Relaxed structures: Im-3m Nb(110) on R-3m Ba3P2O8(0001)

10 cells of Nb(110) on 3 of Ba3P2O8(0001), with [1-13] along [1-210]; the film is strained by +3.6% and +1.5% in the plane and −3.9% along its normal. The learned potential PET-MAD placed the film on the substrate, for up to three pairs of terminations. DFT then relaxed up to 6 Å on each side of the interface, with the rest of the substrate held and the rest of the film rigid, and the same atoms of each slab alone.

The interface (Ba27Nb50O72P18), relaxed in r2SCAN+rVV10:
167
Lattice="5.575 0 0 -2.7875 14.4844 0 0 0 44.8" pbc="T T F"
Ba 0.001 -0.001 6.691
Ba 2.788 4.827 6.691
Ba 0.001 9.655 6.691
O 2.78 0.162 7.118
O 1.535 2.341 7.124
O 4.044 2.331 7.126
O -0.008 4.99 7.118
O -1.253 7.17 7.124
O 1.256 7.159 7.126
O 2.78 9.818 7.118
O -1.531 11.987 7.126
O 1.535 11.998 7.124
P 2.786 1.609 7.661
P -0.002 6.437 7.661
P 2.786 11.265 7.661
O 2.785 1.602 9.204
Ba 0.001 3.222 9.161
O 2.788 4.827 9.216
O -0.003 6.43 9.204
Ba 2.788 8.05 9.161
O 0.001 9.655 9.216
O 2.785 11.258 9.204
Ba 0.001 12.879 9.161
O -2.787 14.483 9.216
P 0 0 10.756
P 2.788 4.828 10.756
P 0 9.656 10.756
O 0 1.455 11.277
O 1.528 4.101 11.277
O 4.047 4.101 11.277
O 2.787 6.283 11.277
O -1.26 8.929 11.277
O 1.26 8.929 11.277
O 0 11.111 11.277
O -1.528 13.757 11.277
O 1.528 13.757 11.277
Ba 2.787 1.609 11.818
Ba 0 6.438 11.818
Ba 2.787 11.266 11.818
Ba 0 3.219 13.543
Ba 2.787 8.047 13.543
Ba 0 12.875 13.543
O 1.26 0.727 14.084
O 4.315 0.727 14.084
O 2.787 3.373 14.084
O 1.528 5.556 14.084
O 4.047 5.556 14.084
O 0 8.201 14.084
O -1.26 10.384 14.084
O 1.26 10.384 14.084
O 2.787 13.03 14.084
P 0 0 14.614
P 2.787 4.828 14.614
P 0 9.656 14.614
O 0 0 16.148
O 2.787 4.828 16.148
O 0 9.656 16.148
Ba 2.787 1.609 16.164
O 0 3.219 16.18
Ba 0 6.438 16.164
O 2.787 8.047 16.18
Ba 2.787 11.266 16.164
O 0 12.875 16.18
P 0 3.219 17.715
P 2.787 8.047 17.715
P 0 12.875 17.715
O 1.26 2.491 18.245
O 4.315 2.491 18.245
O 0 4.673 18.245
O 1.528 7.319 18.245
O 4.047 7.319 18.245
O 2.787 9.502 18.245
O -1.26 12.148 18.245
O 1.26 12.148 18.245
O 0 14.33 18.245
Ba 0 0 18.785
Ba 2.787 4.828 18.785
Ba 0 9.656 18.785
Ba 2.787 1.609 20.51
Ba 0 6.438 20.51
Ba 2.787 11.266 20.51
O 0.01 1.74 20.988
O 1.276 3.925 21.003
O 4.331 3.93 20.987
O -1.28 13.575 20.988
O -1.517 8.862 21.116
O 1.536 8.862 21.122
O -0.028 11.378 21.102
O 2.798 6.667 21.162
O 1.247 13.535 21.227
P 0.011 3.201 21.526
P -0.075 12.835 21.636
P 2.798 8.131 21.666
O 0.026 6.447 23.049
Ba 0.093 0.144 23.135
O 2.764 1.579 23.073
O 0 3.161 23.058
Ba 2.837 4.704 23.131
O 2.806 8.236 23.204
O -0.292 12.806 23.155
Ba 0.019 9.643 23.381
P 2.825 1.571 24.624
P 0.053 6.353 24.586
O 1.773 11.261 24.898
O 4.086 0.812 25.092
O 1.307 5.597 25.065
O 4.393 5.581 25.092
O 1.572 0.844 25.17
O 2.856 3.002 25.164
O 0.052 7.772 25.2
O -1.397 10.738 25.489
Ba 0.054 3.193 25.793
Ba 2.859 7.597 25.873
Ba 0.023 13.046 25.929
P 2.798 11.094 26.016
O 2.861 12.425 26.856
O 2.308 9.985 27.012
Nb 2.815 12.709 28.987
Nb 2.261 9.786 29.075
Nb 0.573 1.103 29.348
Nb 3.633 2.583 29.321
Nb 4.211 5.395 29.334
Nb 1.141 3.976 29.38
Nb 1.703 6.863 29.412
Nb -0.799 8.272 29.39
Nb -0.225 11.269 29.425
Nb 0.319 14.167 29.409
Nb 4.638 0.348 31.494
Nb 2.121 1.804 31.493
Nb -0.392 3.251 31.503
Nb 2.68 4.713 31.512
Nb 0.155 6.16 31.505
Nb 3.239 7.634 31.496
Nb 0.714 9.072 31.487
Nb -1.772 10.541 31.47
Nb 1.301 11.942 31.473
Nb -1.217 13.394 31.471
Nb 0.589 1.09 33.735
Nb 3.655 2.538 33.735
Nb 1.146 3.987 33.735
Nb 4.212 5.435 33.735
Nb 1.704 6.883 33.735
Nb -0.805 8.332 33.735
Nb 2.261 9.78 33.735
Nb -0.248 11.229 33.735
Nb 2.819 12.677 33.735
Nb 0.31 14.126 33.735
Nb 4.627 0.366 36.01
Nb 2.119 1.814 36.01
Nb -0.39 3.263 36.01
Nb 2.676 4.711 36.01
Nb 0.167 6.16 36.01
Nb 3.234 7.608 36.01
Nb 0.725 9.057 36.01
Nb -1.784 10.505 36.01
Nb 1.282 11.954 36.01
Nb -1.226 13.402 36.01
Nb 0.58 1.086 38.157
Nb 3.646 2.534 38.157
Nb 1.138 3.983 38.157
Nb 4.204 5.431 38.157
Nb 1.695 6.88 38.157
Nb -0.814 8.328 38.157
Nb 2.253 9.777 38.157
Nb -0.256 11.225 38.157
Nb 2.81 12.673 38.157
Nb 0.301 14.122 38.157

The strained slab of Im-3m Nb(110) alone (Nb50), relaxed in r2SCAN+rVV10:
50
Lattice="5.575 0 0 -2.7875 14.4844 0 0 0 22.4" pbc="T T F"
Nb 0.611 1.1 6.779
Nb 3.678 2.548 6.777
Nb 1.17 3.996 6.778
Nb 4.237 5.444 6.779
Nb 1.729 6.894 6.779
Nb -0.779 8.345 6.779
Nb 2.284 9.79 6.777
Nb -0.224 11.239 6.775
Nb 2.843 12.687 6.778
Nb 0.331 14.134 6.78
Nb 4.67 0.384 8.928
Nb 2.16 1.833 8.928
Nb -0.349 3.282 8.928
Nb 2.718 4.729 8.928
Nb 0.21 6.178 8.927
Nb 3.276 7.627 8.928
Nb 0.767 9.075 8.928
Nb -1.743 10.524 8.928
Nb 1.324 11.971 8.928
Nb -1.185 13.419 8.928
Nb 0.639 1.112 11.203
Nb 3.706 2.561 11.203
Nb 1.197 4.009 11.203
Nb 4.263 5.458 11.203
Nb 1.754 6.906 11.203
Nb -0.754 8.355 11.203
Nb 2.312 9.803 11.203
Nb -0.197 11.251 11.203
Nb 2.869 12.7 11.203
Nb 0.361 14.148 11.203
Nb 4.678 0.389 13.477
Nb 2.169 1.837 13.477
Nb -0.339 3.285 13.477
Nb 2.727 4.734 13.477
Nb 0.218 6.182 13.477
Nb 3.284 7.631 13.477
Nb 0.776 9.079 13.477
Nb -1.733 10.528 13.477
Nb 1.333 11.976 13.477
Nb -1.176 13.425 13.477
Nb 0.631 1.109 15.625
Nb 3.697 2.557 15.625
Nb 1.188 4.005 15.625
Nb 4.255 5.454 15.625
Nb 1.746 6.902 15.625
Nb -0.763 8.351 15.625
Nb 2.303 9.799 15.625
Nb -0.205 11.248 15.625
Nb 2.861 12.696 15.625
Nb 0.352 14.144 15.625
